Relaxed structures: R-3m Sb2Te3(0001) on Pmn21 Cu3PSe4(010)

6 cells of Sb2Te3(0001) on 2 of Cu3PSe4(010), with [10-10] along [100]; the film is strained by +3.0% and −1.0% in the plane and −1.1% along its normal. The learned potential PET-MAD placed the film on the substrate, for up to three pairs of terminations. DFT then relaxed up to 6 Å on each side of the interface, with the rest of the substrate held and the rest of the film rigid, and the same atoms of each slab alone.

The interface (48 Cu, 16 P, 36 Sb, 64 Se and 54 Te atoms), relaxed in r2SCAN+rVV10:
218
Lattice="0 7.6379 0 -12.713 0 0 0 0 69.12" pbc="T T F"
Se -7.018 2.011 6.968
Se -0.661 2.011 6.968
Se -7.027 5.642 6.976
Se -0.671 5.642 6.976
Cu -9.119 1.846 7.897
Cu -2.763 1.846 7.897
Se -10.398 3.816 7.869
Se -4.042 3.816 7.869
Cu -9.131 5.785 7.898
Cu -2.774 5.785 7.898
P -12.667 3.826 8.104
P -6.31 3.826 8.104
Cu -6.596 0.007 8.261
Cu -0.239 0.007 8.261
Se -10.415 -0.001 8.462
Se -4.058 -0.001 8.462
Cu -9.511 3.82 10.121
Cu -3.155 3.82 10.121
Se -7.106 3.821 10.241
Se -0.749 3.821 10.241
P -9.52 0.001 10.52
P -3.164 0.001 10.52
Se -7.252 -0.001 10.555
Se -0.895 -0.001 10.555
Cu -12.626 1.963 11.45
Cu -6.269 1.963 11.45
Se -10.257 1.857 11.543
Se -3.9 1.857 11.543
Cu -12.626 5.675 11.454
Cu -6.27 5.675 11.454
Se -10.257 5.781 11.543
Se -3.9 5.781 11.543
Se -7.079 1.962 13.701
Se -0.722 1.962 13.701
Se -7.079 5.676 13.701
Se -0.722 5.676 13.701
Cu -9.443 1.874 13.8
Cu -3.087 1.874 13.8
Cu -9.443 5.764 13.8
Cu -3.087 5.764 13.8
Se -10.425 3.819 14.746
Se -4.069 3.819 14.746
P -12.692 3.819 14.791
P -6.335 3.819 14.791
Cu -12.712 0 14.925
Cu -6.355 0 14.925
Se -10.313 0 14.984
Se -3.957 0 14.984
Se -7.135 3.819 16.899
Se -0.778 3.819 16.899
Cu -9.533 3.819 16.957
Cu -3.177 3.819 16.957
P -9.513 0 17.091
Se -7.247 0 17.137
P -3.157 0 17.091
Se -0.891 0 17.137
Cu -12.622 1.945 18.082
Cu -6.265 1.945 18.082
Cu -12.622 5.693 18.082
Cu -6.265 5.693 18.082
Se -10.257 1.857 18.182
Se -3.9 1.857 18.182
Se -10.257 5.781 18.182
Se -3.9 5.781 18.182
Se -7.079 1.962 20.34
Se -0.722 1.962 20.34
Se -7.079 5.676 20.34
Se -0.722 5.676 20.34
Cu -9.443 1.874 20.439
Cu -3.087 1.874 20.439
Cu -9.443 5.764 20.439
Cu -3.087 5.764 20.439
P -12.692 3.819 21.43
Se -10.425 3.819 21.385
P -6.335 3.819 21.43
Se -4.069 3.819 21.385
Cu -12.712 0 21.564
Se -10.313 0 21.622
Cu -6.355 0 21.564
Se -3.957 0 21.622
Se -7.135 3.819 23.538
Se -0.778 3.819 23.538
Cu -9.533 3.819 23.596
Cu -3.177 3.819 23.596
P -9.513 0 23.73
P -3.157 0 23.73
Se -7.247 0 23.776
Se -0.891 0 23.776
Cu -12.622 1.945 24.721
Cu -6.265 1.945 24.721
Cu -12.622 5.693 24.721
Cu -6.265 5.693 24.721
Se -10.257 1.857 24.821
Se -3.9 1.857 24.821
Se -10.257 5.781 24.821
Se -3.9 5.781 24.821
Se -7.049 1.917 26.997
Se -0.703 1.923 26.987
Se -7.048 5.72 26.998
Se -0.704 5.717 26.987
Cu -9.412 1.857 27.066
Cu -3.068 1.873 27.068
Cu -9.411 5.778 27.065
Cu -3.069 5.767 27.07
Se -10.411 3.818 27.94
P -12.687 3.82 28.02
P -6.32 3.818 28.024
Se -4.045 3.819 28.002
Se -3.927 0.002 28.243
Se -10.289 7.636 28.232
Cu -12.683 0 28.343
Cu -6.318 0 28.387
Se -7.173 3.818 30.12
Se -0.864 3.821 30.104
Cu -9.587 3.83 30.173
Cu -3.308 3.823 30.285
P -9.517 0.003 30.364
P -3.147 0.006 30.375
Se -0.862 0.003 30.566
Se -7.236 7.632 30.602
Cu -5.977 1.934 30.781
Cu -12.369 1.962 30.792
Cu -12.37 5.679 30.794
Cu -5.968 5.693 30.78
Se -10.172 1.881 31.446
Se -3.805 1.834 31.542
Se -10.177 5.768 31.46
Se -3.798 5.813 31.536
Te -12.439 3.838 34.315
Te -6.094 0.02 34.39
Te -1.817 0.014 34.405
Te -8.175 3.838 34.351
Te -3.988 3.846 34.421
Te -10.325 0.025 34.481
Sb -1.827 2.534 36.047
Sb -10.318 2.553 36.041
Sb -6.1 2.537 36.064
Sb -12.442 6.355 36.093
Sb -8.188 6.355 36.088
Sb -3.964 6.385 36.075
Te -12.436 1.235 38.015
Te -8.211 1.235 38.029
Te -3.953 1.244 38.024
Te -6.071 5.044 38.041
Te -1.854 5.042 38.041
Te -10.315 5.056 38.053
Sb -12.438 3.72 40.005
Sb -8.2 3.72 40.005
Sb -3.962 3.72 40.005
Sb -10.319 7.539 40.005
Sb -6.081 7.539 40.005
Sb -1.843 7.539 40.005
Te -10.318 2.435 41.687
Te -6.08 2.435 41.687
Te -1.843 2.435 41.687
Te -12.437 6.254 41.687
Te -8.199 6.254 41.687
Te -3.962 6.254 41.687
Te -12.438 1.24 44.669
Te -8.2 1.24 44.669
Te -3.962 1.24 44.669
Te -10.319 5.059 44.669
Te -6.081 5.059 44.669
Te -1.843 5.059 44.669
Sb -12.438 3.773 46.352
Sb -8.2 3.773 46.352
Sb -3.963 3.773 46.352
Sb -10.319 7.592 46.352
Sb -6.081 7.592 46.352
Sb -1.844 7.592 46.352
Te -10.319 2.475 48.309
Te -6.081 2.475 48.309
Te -1.844 2.475 48.309
Te -12.438 6.294 48.309
Te -8.2 6.294 48.309
Te -3.963 6.294 48.309
Sb -12.438 1.174 50.269
Sb -8.2 1.174 50.269
Sb -3.962 1.174 50.269
Sb -10.319 4.994 50.269
Sb -6.081 4.994 50.269
Sb -1.843 4.994 50.269
Te -12.437 3.708 51.952
Te -8.199 3.708 51.952
Te -3.962 3.708 51.952
Te -10.318 7.527 51.952
Te -6.08 7.527 51.952
Te -1.843 7.527 51.952
Te -10.319 2.513 54.934
Te -6.081 2.513 54.934
Te -1.843 2.513 54.934
Te -12.438 6.332 54.934
Te -8.2 6.332 54.934
Te -3.962 6.332 54.934
Sb -12.438 1.227 56.616
Sb -8.2 1.227 56.616
Sb -3.963 1.227 56.616
Sb -10.319 5.046 56.616
Sb -6.081 5.046 56.616
Sb -1.844 5.046 56.616
Te -12.437 3.718 58.561
Te -8.199 3.718 58.561
Te -3.961 3.718 58.561
Te -10.318 7.537 58.561
Te -6.08 7.537 58.561
Te -1.843 7.537 58.561
Sb -10.314 2.397 60.52
Sb -6.077 2.397 60.52
Sb -1.839 2.397 60.52
Sb -12.433 6.216 60.52
Sb -8.195 6.216 60.52
Sb -3.958 6.216 60.52
Te -12.431 1.096 62.193
Te -8.194 1.096 62.193
Te -3.956 1.096 62.193
Te -10.312 4.915 62.193
Te -6.075 4.915 62.193
Te -1.837 4.915 62.193

The strained slab of R-3m Sb2Te3(0001) alone (36 Sb and 54 Te atoms), relaxed in r2SCAN+rVV10:
90
Lattice="0 7.6379 0 -12.713 0 0 0 0 40.96" pbc="T T F"
Te -10.315 0.034 6.596
Te -6.076 0.034 6.597
Te -1.84 0.03 6.593
Te -12.436 3.852 6.595
Te -8.197 3.851 6.598
Te -3.957 3.85 6.595
Sb -10.316 2.556 8.272
Sb -6.075 2.556 8.271
Sb -1.838 2.553 8.271
Sb -12.432 6.374 8.272
Sb -8.195 6.374 8.271
Sb -3.957 6.373 8.271
Te -12.434 1.235 10.231
Te -8.196 1.235 10.229
Te -3.96 1.235 10.23
Te -10.316 5.053 10.23
Te -6.078 5.054 10.23
Te -1.841 5.052 10.23
Sb -12.437 3.712 12.179
Sb -8.199 3.712 12.179
Sb -3.961 3.712 12.179
Sb -10.318 7.531 12.179
Sb -6.08 7.531 12.179
Sb -1.843 7.531 12.179
Te -10.317 2.427 13.861
Te -6.08 2.427 13.861
Te -1.842 2.427 13.861
Te -12.436 6.246 13.861
Te -8.198 6.246 13.861
Te -3.961 6.246 13.861
Te -12.437 1.232 16.843
Te -8.199 1.232 16.843
Te -3.961 1.232 16.843
Te -10.318 5.051 16.843
Te -6.08 5.051 16.843
Te -1.843 5.051 16.843
Sb -12.437 3.765 18.526
Sb -8.199 3.765 18.526
Sb -3.962 3.765 18.526
Sb -10.318 7.584 18.526
Sb -6.08 7.584 18.526
Sb -1.843 7.584 18.526
Te -10.318 2.467 20.484
Te -6.08 2.467 20.484
Te -1.843 2.467 20.484
Te -12.437 6.286 20.484
Te -8.199 6.286 20.484
Te -3.962 6.286 20.484
Sb -12.437 1.167 22.444
Sb -8.199 1.167 22.444
Sb -3.961 1.167 22.444
Sb -10.318 4.986 22.444
Sb -6.08 4.986 22.444
Sb -1.843 4.986 22.444
Te -12.436 3.7 24.126
Te -8.198 3.7 24.126
Te -3.961 3.7 24.126
Te -10.317 7.519 24.126
Te -6.08 7.519 24.126
Te -1.842 7.519 24.126
Te -10.318 2.505 27.108
Te -6.08 2.505 27.108
Te -1.843 2.505 27.108
Te -12.437 6.324 27.108
Te -8.199 6.324 27.108
Te -3.961 6.324 27.108
Sb -12.437 1.219 28.791
Sb -8.199 1.219 28.791
Sb -3.962 1.219 28.791
Sb -10.318 5.038 28.791
Sb -6.08 5.038 28.791
Sb -1.843 5.038 28.791
Te -12.436 3.71 30.735
Te -8.198 3.71 30.735
Te -3.96 3.71 30.735
Te -10.317 7.529 30.735
Te -6.079 7.529 30.735
Te -1.842 7.529 30.735
Sb -10.313 2.389 32.694
Sb -6.076 2.389 32.694
Sb -1.838 2.389 32.694
Sb -12.432 6.208 32.694
Sb -8.194 6.208 32.694
Sb -3.957 6.208 32.694
Te -12.43 1.088 34.367
Te -8.193 1.088 34.367
Te -3.955 1.088 34.367
Te -10.311 4.907 34.367
Te -6.074 4.907 34.367
Te -1.836 4.907 34.367
